Relaxed structures from a DFT study of an O vacancy in a stack of amorphous Al2O3 between Mo(110) electrodes

They can include metastable forms and reference structures, such as a clean host or a free molecule. Learned potentials proposed many of the starting structures, and made any amorphous part.

A periodic cell (Al66Mo80O98), relaxed in r2SCAN:
244
Lattice="10.3305 0 0 -0.961 10.8722 0 0.2817 -0.5914 27.2371" pbc="T T T"
Mo 8.947 1.433 0.049
Mo 3.631 2.813 -0.001
Mo 8.751 4.202 0.02
Mo 0.832 6.161 0.017
Mo 3.197 8.214 0.005
Mo 5.466 10.546 0.039
Mo 6.128 4.956 0.097
Mo 8.556 6.852 0.055
Mo 2.48 1.82 2.102
Mo 7.028 8.638 2.121
Mo 4.38 9.324 2.148
Mo 1.762 9.971 2.125
Mo 7.773 0.49 2.18
Mo 5.1 1.178 2.164
Mo -0.135 2.487 2.184
Mo 7.527 3.168 2.194
Mo 4.889 3.876 2.155
Mo 2.267 4.526 2.152
Mo -0.338 5.158 2.164
Mo 7.305 5.933 2.202
Mo 4.633 6.59 2.189
Mo 2 7.227 2.167
Mo -0.623 7.913 2.188
Mo -0.857 10.638 2.184
Mo 3.921 0.135 4.379
Mo 1.304 0.769 4.411
Mo 8.977 1.47 4.412
Mo 6.331 2.167 4.398
Mo 3.682 2.832 4.401
Mo 1.061 3.477 4.369
Mo 8.74 4.191 4.408
Mo 6.09 4.872 4.411
Mo 3.454 5.539 4.394
Mo 0.817 6.218 4.388
Mo 8.49 6.918 4.364
Mo 5.838 7.612 4.405
Mo 3.201 8.288 4.401
Mo 0.583 8.939 4.407
Mo 8.25 9.638 4.415
Mo 5.609 10.32 4.39
Mo 5.154 1.117 6.623
Mo -0.127 2.497 6.634
Mo 7.573 3.189 6.642
Mo 2.266 4.553 6.624
Mo -0.36 5.18 6.558
Mo 7.277 5.878 6.605
Mo 4.662 6.615 6.606
Mo 2.005 7.24 6.637
Mo -0.613 7.926 6.618
Mo 7.033 8.643 6.619
Mo 4.39 9.3 6.633
Mo -0.869 10.653 6.621
Mo 7.786 0.471 6.659
Mo 2.5 1.822 6.66
Mo 4.911 3.845 6.674
Mo 1.768 9.949 6.66
Mo 8.534 6.857 8.623
Mo 3.379 5.462 8.727
Mo 5.795 7.57 8.732
Mo 3.907 0.099 8.813
Mo 9.164 1.457 8.794
Mo 3.74 2.768 8.809
Mo 8.802 4.234 8.842
Mo 3.204 8.138 8.843
Mo 0.526 8.984 8.779
Mo 1.367 0.719 8.9
Mo 6.28 2.101 8.92
Mo 0.98 3.624 8.858
Mo 5.997 4.936 8.871
Mo 0.706 6.277 8.916
Mo 5.656 10.391 8.909
Mo 8.261 9.611 8.958
O 7.201 3.7 9.968
O 2.72 4.041 10.217
O 9.812 3.049 10.268
O 1.34 7.689 10.404
O 4.393 7.753 10.731
O 3.99 -0.223 11.023
O 1.184 1.008 11.016
Al 8.309 7.74 11.032
Al 7.829 0.537 11.054
Al 4.985 1.402 11.149
Al 9.475 10.434 11.145
O 5.541 4.977 11.184
Al 4.448 9.509 11.162
Al 5.347 6.606 11.647
Al 6.941 3.983 11.732
O 3.46 1.98 11.894
O 7.98 2.204 11.898
Al 2.613 3.476 11.884
Al 2.546 0.36 11.981
O 8.547 4.722 12.135
O 6.955 7.257 12.057
Al 0.818 8.021 12.087
Al 9.588 3.211 12.165
O 0.499 9.731 12.165
O 9.08 -0.1 12.309
O 9.534 7.316 12.368
O 0.974 3.676 12.532
O 5.877 1.037 12.744
O 4.05 9.402 12.939
O 6.288 3.518 13.367
O 3.276 4.175 13.389
Al 8.985 5.894 13.36
O 4.901 6.905 13.358
O 1.855 7.601 13.525
Al 7.396 2.094 13.621
O 3.011 0.229 13.743
Al 4.814 0.135 13.818
Al 6.609 7.396 13.822
Al 3.603 7.991 13.851
O 9.049 2.893 13.987
Al 7.919 10.373 14.011
Al 1.6 4.344 14.183
Al 4.779 3.744 14.284
O 0.139 5.588 14.268
O 7.005 8.962 14.259
O 7.636 6.124 14.505
O 7.748 0.724 14.721
O 10.445 -0.286 14.915
Al 1.906 -0.123 15.078
Al 1.166 6.813 15.059
O 4.592 2.267 15.208
O 1.032 3.132 15.272
O 5.189 5.119 15.349
O 2.4 5.597 15.361
O 4.383 10.452 15.361
O 3.81 7.867 15.607
Al 9.577 3.288 15.676
O 1.671 9.338 15.88
Al 6.835 5.379 16.134
Al 3.934 6.133 16.059
Al 6.919 -0.064 16.151
O 7.918 3.859 16.219
O 2.082 1.147 16.273
Al 9.888 -0.024 16.62
Al 3.75 1.641 16.595
O 0.444 7.079 16.67
Al 3.522 9.46 16.652
O 7.458 9.931 16.702
O 9.803 1.754 16.91
O 6.72 6.95 16.948
Al 1.37 2.707 17.055
O 0.226 4.149 17.248
O 6.761 1.28 17.317
Al 0.854 8.658 17.395
O 4.233 0.275 17.566
Al 7.017 3.002 17.591
Al 6.717 8.54 17.616
O 5.199 9.555 17.556
O -0.269 10.011 17.602
O 3.103 2.88 17.745
O 6.039 4.435 17.695
O 4.004 6.15 17.767
Al 0.357 5.73 17.927
O 2.615 8.653 18.098
Al 5.69 0.352 18.667
Al 9.528 1.928 18.712
O 8.266 3.135 18.893
Al 5.259 5.458 18.925
O 1.692 6.188 19.016
Al 3.239 7.164 19.013
O 9.426 5.932 19.12
O 9.353 0.257 19.173
O 0.803 2.352 19.224
O 0.362 8.432 19.206
O 5.464 2.14 19.326
Al 3.875 2.905 19.348
O 7.316 8.571 19.304
Al -0.564 9.947 19.449
Al 8.361 4.713 19.718
Al 2.189 9.645 19.652
O 4.95 7.119 19.766
O 3.901 4.576 19.909
O 3.743 10.295 19.959
O 1.869 -0.075 20.073
O 6.909 0.315 20.082
O 6.668 5.125 20.111
Al 0.826 7.051 20.344
Al 7.375 10.146 20.362
Al 1.513 1.579 20.642
Al 6.427 7.647 20.633
O 2.373 8.147 20.597
O 3.174 2.118 20.801
Al 6.457 1.898 20.93
O 9.009 9.843 21.148
O 9.161 4.582 21.352
Al 4.723 10.1 21.413
O 8.068 2.113 21.508
Al 3.178 4.983 21.515
O 6.269 9.194 21.472
O -0.358 7.48 21.628
O 5.561 3.284 21.706
O 1.899 6.139 21.709
Al 6.15 4.964 21.925
O 7.273 6.615 21.912
O 0.563 2.017 22.115
Al 8.98 6.158 22.132
O 5.378 0.85 22.21
Al 9.359 2.977 22.154
O 4.582 5.839 22.169
Al 4.133 2.419 22.344
Al 2.653 7.714 22.376
O 3.901 8.967 22.511
Al -0.48 9.093 22.577
O 2.889 3.73 22.737
O 1.347 -0.29 23.437
O 1.237 8.312 23.496
O 8.388 8.883 23.649
O 9.26 3.51 23.831
O 6.195 4.743 23.777
Al 0.687 1.312 23.894
O 8.927 6.158 23.88
Al 4.8 5.995 23.962
O 5.868 7.424 24.011
O 5.743 10.231 24.012
Al 5.489 0.71 24.109
O 9.243 0.952 24.07
O 4.366 2.165 24.11
O 3.343 7.159 24.094
Al 7.609 7.328 24.161
Al 4.612 8.775 24.202
Al 7.47 10.279 24.252
Al 2.379 3.91 24.51
O 1.176 5.337 24.493
O 6.719 1.976 24.723
Al 1.499 9.824 24.695
O 3.307 10.242 24.716
Al 5.498 3.442 24.863
Al 9.756 4.898 24.905
Al 1.682 7.051 24.878
Al 8.458 2.364 24.98
O 3.968 4.71 24.951
O 7.76 7.435 25.956
O 4.948 8.449 26.027
O 7.513 10.146 26.012
Mo 1.29 2.756 26.883
Mo 4.162 -0.363 27.063
Mo 3.763 4.993 27.128
Mo 0.878 8.393 27.139
Mo 1.55 0.17 27.169
Mo 6.577 1.699 27.155
Mo 6.103 7.034 27.202
Mo 8.615 8.952 27.228

A periodic cell (Al66Mo80O98), relaxed in r2SCAN:
244
Lattice="10.3305 0 0 -0.961 10.8722 0 0.2817 -0.5914 27.2371" pbc="T T T"
Mo 8.931 1.424 0.036
Mo 3.629 2.79 0.017
Mo 8.75 4.181 0.011
Mo 0.825 6.147 0.016
Mo 3.192 8.199 0.011
Mo 6.12 4.944 0.096
Mo 8.547 6.837 0.051
Mo 5.465 10.54 0.053
Mo 2.482 1.8 2.125
Mo 7.022 8.623 2.122
Mo 1.758 9.954 2.141
Mo 7.769 0.479 2.187
Mo 5.096 1.165 2.177
Mo -0.144 2.471 2.189
Mo 7.523 3.158 2.195
Mo 4.885 3.863 2.16
Mo 2.261 4.514 2.161
Mo -0.346 5.146 2.168
Mo 7.3 5.917 2.198
Mo 4.628 6.576 2.192
Mo 1.994 7.211 2.174
Mo -0.632 7.897 2.195
Mo 4.373 9.309 2.158
Mo -0.868 10.618 2.195
Mo 3.917 0.12 4.391
Mo 1.297 0.758 4.42
Mo 8.971 1.46 4.418
Mo 6.325 2.157 4.406
Mo 3.676 2.822 4.409
Mo 1.055 3.468 4.378
Mo 8.734 4.18 4.414
Mo 6.083 4.862 4.416
Mo 3.447 5.528 4.401
Mo 0.81 6.208 4.395
Mo 8.483 6.907 4.369
Mo 5.833 7.599 4.41
Mo 3.196 8.275 4.41
Mo 0.577 8.926 4.416
Mo 8.244 9.628 4.42
Mo 5.605 10.309 4.396
Mo 5.149 1.108 6.628
Mo -0.134 2.486 6.642
Mo 7.567 3.18 6.646
Mo 2.259 4.545 6.632
Mo -0.367 5.171 6.565
Mo 7.27 5.87 6.612
Mo 4.655 6.607 6.614
Mo 1.998 7.23 6.647
Mo -0.621 7.917 6.626
Mo 7.025 8.633 6.628
Mo 4.384 9.29 6.643
Mo -0.877 10.643 6.628
Mo 7.78 0.46 6.667
Mo 2.494 1.813 6.666
Mo 4.904 3.84 6.681
Mo 1.762 9.939 6.668
Mo 8.529 6.852 8.631
Mo 3.373 5.459 8.738
Mo 5.788 7.567 8.742
Mo 3.901 0.093 8.817
Mo 9.159 1.451 8.802
Mo 3.735 2.76 8.813
Mo 8.795 4.227 8.848
Mo 0.518 8.978 8.787
Mo 1.363 0.711 8.907
Mo 6.281 2.099 8.918
Mo 0.977 3.62 8.866
Mo 5.99 4.933 8.876
Mo 0.701 6.27 8.924
Mo 3.203 8.131 8.859
Mo 5.651 10.389 8.92
Mo 8.25 9.604 8.963
O 7.19 3.698 9.978
O 2.717 4.03 10.225
O 9.811 3.049 10.271
O 1.329 7.678 10.409
O 4.38 7.775 10.758
O 3.977 -0.231 11.005
O 1.185 1.004 11.015
Al 8.299 7.732 11.047
Al 7.805 0.543 11.079
Al 4.978 1.396 11.137
Al 9.469 10.434 11.145
O 5.533 4.99 11.195
Al 4.449 9.529 11.215
Al 6.94 4 11.738
Al 5.324 6.616 11.672
O 3.463 1.969 11.899
O 7.994 2.211 11.903
Al 2.607 3.463 11.893
Al 2.543 0.345 11.987
O 8.547 4.733 12.137
O 6.942 7.253 12.067
Al 0.815 8.014 12.098
Al 9.587 3.22 12.175
O 0.49 9.722 12.152
O 9.07 -0.108 12.303
O 9.525 7.317 12.378
O 0.972 3.674 12.536
O 5.892 1.046 12.709
O 4.045 9.47 12.973
O 6.295 3.522 13.367
O 3.273 4.159 13.399
Al 8.982 5.892 13.379
O 4.887 6.93 13.382
O 1.863 7.62 13.53
Al 7.416 2.106 13.627
O 2.982 0.232 13.743
Al 6.605 7.389 13.837
Al 4.794 0.287 13.886
Al 3.606 8.055 13.872
O 9.049 2.914 13.999
Al 7.917 10.368 14.006
Al 1.59 4.344 14.196
Al 4.779 3.713 14.269
O 0.15 5.601 14.259
O 7.019 8.951 14.265
O 7.623 6.109 14.519
O 7.734 0.712 14.702
O 10.441 -0.288 14.907
Al 1.897 -0.116 15.091
O 4.606 2.123 15.06
Al 1.176 6.824 15.059
O 1.039 3.127 15.283
O 5.174 5.061 15.374
O 2.398 5.595 15.366
O 4.378 10.443 15.372
O 3.806 7.866 15.62
Al 9.571 3.265 15.709
O 1.671 9.344 15.885
Al 6.921 -0.076 16.145
Al 3.932 6.127 16.057
Al 6.83 5.349 16.166
O 2.114 1.161 16.269
O 7.903 3.84 16.259
Al 9.868 -0.026 16.606
Al 3.793 1.618 16.556
O 0.438 7.088 16.662
Al 3.522 9.457 16.663
O 7.451 9.914 16.702
O 9.69 1.735 16.843
O 6.717 6.933 16.979
Al 1.448 2.741 17.073
O 0.213 4.164 17.227
O 6.753 1.273 17.299
Al 0.838 8.667 17.397
O 4.245 0.284 17.584
O 3.254 2.953 17.631
Al 6.716 8.536 17.636
O 5.2 9.551 17.567
O -0.278 10.029 17.589
Al 7.004 2.982 17.679
O 6.048 4.442 17.732
O 4.02 6.188 17.765
Al 0.356 5.74 17.917
O 2.605 8.665 18.102
Al 9.592 1.951 18.641
Al 5.724 0.354 18.662
O 0.978 2.273 18.854
O 8.314 3.13 18.947
Al 5.281 5.523 18.923
O 1.692 6.198 19.006
Al 3.23 7.174 19.02
O 9.394 0.309 19.201
O 9.458 5.933 19.152
O 0.317 8.418 19.184
O 5.559 2.198 19.285
Al 3.97 2.975 19.272
O 7.322 8.602 19.321
Al -0.551 9.959 19.45
Al 2.225 9.671 19.636
Al 8.36 4.736 19.735
O 4.95 7.168 19.777
O 3.913 4.627 19.883
O 1.899 -0.069 20.021
O 3.781 10.302 19.954
O 6.933 0.351 20.087
O 6.672 5.181 20.12
Al 0.787 7.057 20.326
Al 1.568 1.64 20.419
Al 7.403 10.193 20.385
O 2.348 8.17 20.587
O 3.227 2.156 20.681
Al 6.432 7.684 20.653
Al 6.453 1.913 20.958
O 9.032 9.854 21.157
O 9.061 4.598 21.382
Al 4.73 10.108 21.422
Al 3.161 4.978 21.496
O 6.287 9.233 21.492
O 0.48 2.2 21.598
O -0.368 7.492 21.645
O 7.968 2.091 21.726
O 5.518 3.303 21.689
O 1.894 6.149 21.696
Al 6.14 4.969 21.929
O 7.249 6.655 21.961
Al 9.371 2.956 22.119
Al 8.961 6.175 22.143
O 5.327 0.853 22.2
O 4.56 5.836 22.174
Al 4.087 2.413 22.299
Al 2.639 7.722 22.355
O 3.9 8.964 22.506
Al -0.489 9.133 22.606
O 2.851 3.712 22.71
O 1.23 8.34 23.486
O 1.29 -0.251 23.591
O 8.364 8.896 23.661
O 9.288 3.511 23.814
O 6.17 4.744 23.787
O 8.92 6.17 23.894
Al 4.771 5.996 23.96
O 5.839 7.425 24.038
O 5.717 10.247 24.01
Al 5.455 0.72 24.089
O 4.327 2.168 24.086
O 3.321 7.167 24.097
Al 7.584 7.329 24.142
O 9.26 0.946 24.202
Al 4.593 8.78 24.206
Al 7.439 10.284 24.263
Al 2.352 3.89 24.483
O 1.168 5.332 24.497
Al 0.684 1.055 24.706
O 6.677 1.98 24.739
Al 1.508 9.799 24.723
O 3.3 10.241 24.727
Al 5.445 3.441 24.848
Al 8.414 2.405 24.926
O 3.932 4.703 24.944
Al 9.748 4.891 24.882
Al 1.66 7.049 24.863
O 7.746 7.421 25.956
O 4.926 8.46 26.041
O 7.471 10.109 26.027
Mo 1.306 2.778 26.926
Mo 4.161 -0.379 27.07
Mo 3.757 4.98 27.131
Mo 1.551 0.144 27.187
Mo 6.57 1.689 27.152
Mo 6.093 7.023 27.198
Mo 0.874 8.356 27.153
Mo 8.613 8.932 27.227

A periodic cell (Al66Mo80O98), relaxed in r2SCAN:
244
Lattice="10.3305 0 0 -0.961 10.8722 0 0.2817 -0.5914 27.2371" pbc="T T T"
Mo 8.984 1.435 0.04
Mo 0.823 6.192 0.036
Mo 3.201 8.235 0.031
Mo 8.323 9.554 0.001
Mo 5.481 10.557 0.044
Mo 6.134 4.954 0.111
Mo 8.572 6.845 0.066
Mo 2.502 1.832 2.129
Mo 7.038 8.645 2.132
Mo 1.769 9.987 2.146
Mo 7.782 0.492 2.196
Mo 5.114 1.192 2.163
Mo -0.128 2.501 2.222
Mo 7.54 3.17 2.198
Mo 4.902 3.885 2.171
Mo 2.282 4.538 2.168
Mo -0.347 5.171 2.188
Mo 7.319 5.937 2.213
Mo 4.642 6.604 2.207
Mo 1.998 7.239 2.191
Mo -0.619 7.927 2.201
Mo 4.386 9.336 2.165
Mo -0.852 10.65 2.202
Mo 3.931 0.146 4.395
Mo 1.315 0.779 4.428
Mo 8.983 1.481 4.425
Mo 6.34 2.177 4.406
Mo 3.692 2.844 4.413
Mo 1.069 3.488 4.389
Mo 8.746 4.2 4.425
Mo 6.1 4.88 4.419
Mo 3.459 5.551 4.409
Mo 0.824 6.229 4.402
Mo 8.495 6.93 4.378
Mo 5.848 7.62 4.418
Mo 3.209 8.299 4.413
Mo 0.587 8.951 4.422
Mo 8.257 9.647 4.428
Mo 5.619 10.33 4.397
Mo 5.161 1.126 6.632
Mo -0.123 2.506 6.642
Mo 2.272 4.563 6.638
Mo -0.354 5.188 6.569
Mo 7.281 5.885 6.619
Mo 4.668 6.623 6.614
Mo 2.013 7.25 6.649
Mo -0.606 7.936 6.627
Mo 7.04 8.651 6.631
Mo 4.395 9.31 6.644
Mo -0.862 10.663 6.635
Mo 7.792 0.481 6.668
Mo 2.505 1.833 6.671
Mo 7.576 3.198 6.653
Mo 4.917 3.854 6.686
Mo 1.775 9.959 6.672
Mo 8.541 6.862 8.633
Mo 3.386 5.47 8.741
Mo 5.802 7.58 8.741
Mo 3.911 0.11 8.822
Mo 9.168 1.468 8.8
Mo 3.746 2.777 8.82
Mo 8.808 4.241 8.849
Mo 3.214 8.153 8.845
Mo 0.534 8.993 8.79
Mo 1.373 0.731 8.906
Mo 6.283 2.108 8.931
Mo 0.985 3.633 8.869
Mo 5.999 4.942 8.877
Mo 0.709 6.288 8.928
Mo 5.656 10.39 8.915
Mo 8.264 9.618 8.962
O 7.207 3.715 9.977
O 2.722 4.05 10.233
O 9.815 3.063 10.282
O 1.327 7.685 10.422
O 4.367 7.756 10.754
O 3.995 -0.212 11.037
Al 7.831 0.542 11.035
O 1.186 1.024 11.034
Al 8.304 7.74 11.031
Al 9.484 10.443 11.135
Al 4.992 1.41 11.154
O 5.53 4.966 11.211
Al 4.449 9.516 11.16
Al 5.339 6.603 11.637
Al 6.935 3.976 11.738
O 3.471 1.987 11.919
O 7.983 2.203 11.9
Al 2.613 3.478 11.893
Al 2.551 0.368 11.985
O 6.948 7.259 12.064
Al 0.8 8.028 12.091
Al 9.583 3.216 12.165
O 8.535 4.725 12.16
O 0.499 9.741 12.175
O 9.073 -0.112 12.295
O 9.515 7.331 12.399
O 0.971 3.676 12.543
O 5.89 1.043 12.761
O 4.061 9.414 12.948
O 6.296 3.518 13.383
O 3.266 4.176 13.412
Al 8.963 5.902 13.377
O 4.889 6.901 13.357
O 1.845 7.605 13.53
Al 7.391 2.075 13.617
Al 4.822 0.147 13.831
O 3.02 0.23 13.751
Al 6.59 7.396 13.812
Al 3.597 7.999 13.836
O 9.042 2.881 13.99
Al 7.914 10.349 13.977
Al 1.583 4.332 14.188
Al 4.781 3.736 14.281
O 0.12 5.58 14.274
O 6.994 8.95 14.297
O 7.616 6.144 14.548
O 7.763 0.694 14.721
O 10.453 -0.324 14.883
Al 1.147 6.813 15.04
Al 1.912 -0.114 15.071
O 4.609 2.236 15.183
O 1.03 3.113 15.277
O 5.178 5.12 15.357
O 2.367 5.592 15.388
O 4.39 10.437 15.373
O 3.801 7.865 15.596
Al 9.558 3.262 15.672
O 1.674 9.357 15.893
Al 3.909 6.132 16.044
Al 6.935 -0.102 16.142
Al 6.824 5.354 16.149
O 7.893 3.841 16.235
O 2.085 1.147 16.284
Al 9.875 -0.052 16.553
Al 3.766 1.63 16.578
O 0.411 7.106 16.645
Al 3.52 9.448 16.653
O 7.463 9.889 16.74
O 9.698 1.704 16.836
Al 1.409 2.734 17.058
O 6.745 6.863 17.137
O 0.18 4.153 17.203
O 6.777 1.235 17.316
Al 0.85 8.671 17.384
O 4.238 0.269 17.568
Al 6.987 2.962 17.61
O 5.2 9.518 17.582
O -0.3 10.016 17.595
O 3.178 2.928 17.688
O 5.985 4.378 17.693
O 4.036 6.201 17.748
Al 6.727 8.52 17.68
Al 0.357 5.734 17.862
O 2.601 8.645 18.103
Al 9.528 1.918 18.61
Al 5.691 0.331 18.658
O 0.888 2.316 18.9
O 8.294 3.131 18.88
Al 5.336 5.552 18.86
O 1.695 6.18 18.941
Al 3.242 7.144 19.021
O 9.49 5.941 19.134
O 0.34 8.44 19.221
O 9.404 0.304 19.286
O 5.524 2.159 19.284
Al 3.992 3.023 19.27
O 7.402 8.629 19.369
Al -0.562 9.957 19.412
Al 8.371 4.727 19.666
Al 2.193 9.597 19.663
O 4.998 7.181 19.75
O 3.931 4.667 19.879
O 1.878 -0.076 20.026
O 3.734 10.282 19.973
O 6.901 0.325 20.064
O 6.689 5.131 20.069
Al 1.622 1.642 20.332
Al 0.78 6.971 20.283
Al 7.351 10.201 20.397
O 2.361 8.078 20.581
O 3.207 2.222 20.694
Al 6.439 7.689 20.669
Al 6.434 1.893 20.926
O 9.15 4.579 21.303
O 9.016 10.014 21.375
O 8.036 2.107 21.528
Al 3.153 4.913 21.512
O 6.275 9.235 21.503
Al 4.681 10.082 21.451
O -0.426 7.432 21.562
O 0.455 1.941 21.668
O 5.524 3.288 21.665
O 1.847 6.054 21.652
Al 6.111 4.967 21.88
O 7.239 6.598 21.896
Al 9.345 3.01 22.087
Al 8.929 6.114 22.122
O 5.345 0.847 22.2
O 4.529 5.82 22.171
Al 4.128 2.401 22.357
Al 2.647 7.614 22.366
O 3.871 8.903 22.491
Al 10.416 0.471 22.564
Al -0.379 8.791 22.739
O 2.852 3.664 22.769
O 1.349 -0.464 23.303
O 1.204 8.15 23.485
O 9.155 0.738 23.747
O 6.229 4.747 23.72
O 8.386 8.73 23.669
O 9.418 3.392 23.786
O 8.927 6.058 23.86
Al 4.803 5.97 23.966
O 5.859 7.401 24.012
O 5.686 10.17 23.997
O 4.434 2.183 24.119
O 3.341 7.128 24.097
Al 5.503 0.7 24.158
Al 7.584 7.192 24.216
Al 4.551 8.737 24.216
Al 7.402 10.114 24.238
O 1.216 5.304 24.514
Al 2.446 3.909 24.609
O 6.82 1.942 24.669
O 3.269 10.232 24.677
Al 1.463 9.884 24.752
Al 8.619 2.179 24.884
Al 5.62 3.429 24.86
Al 9.806 4.81 24.905
Al 1.7 7.027 24.932
O 4.035 4.699 24.976
O 7.76 7.408 25.973
O 4.935 8.451 26.029
O 7.527 10.163 25.981
Mo 4.17 -0.363 27.1
Mo 6.583 1.729 27.148
Mo 1.31 2.851 27.089
Mo 0.88 8.418 27.139
Mo 1.543 0.194 27.215
Mo 3.927 2.229 27.218
Mo 9.048 3.601 27.229
Mo 3.777 5.025 27.185
Mo 6.099 7.044 27.232
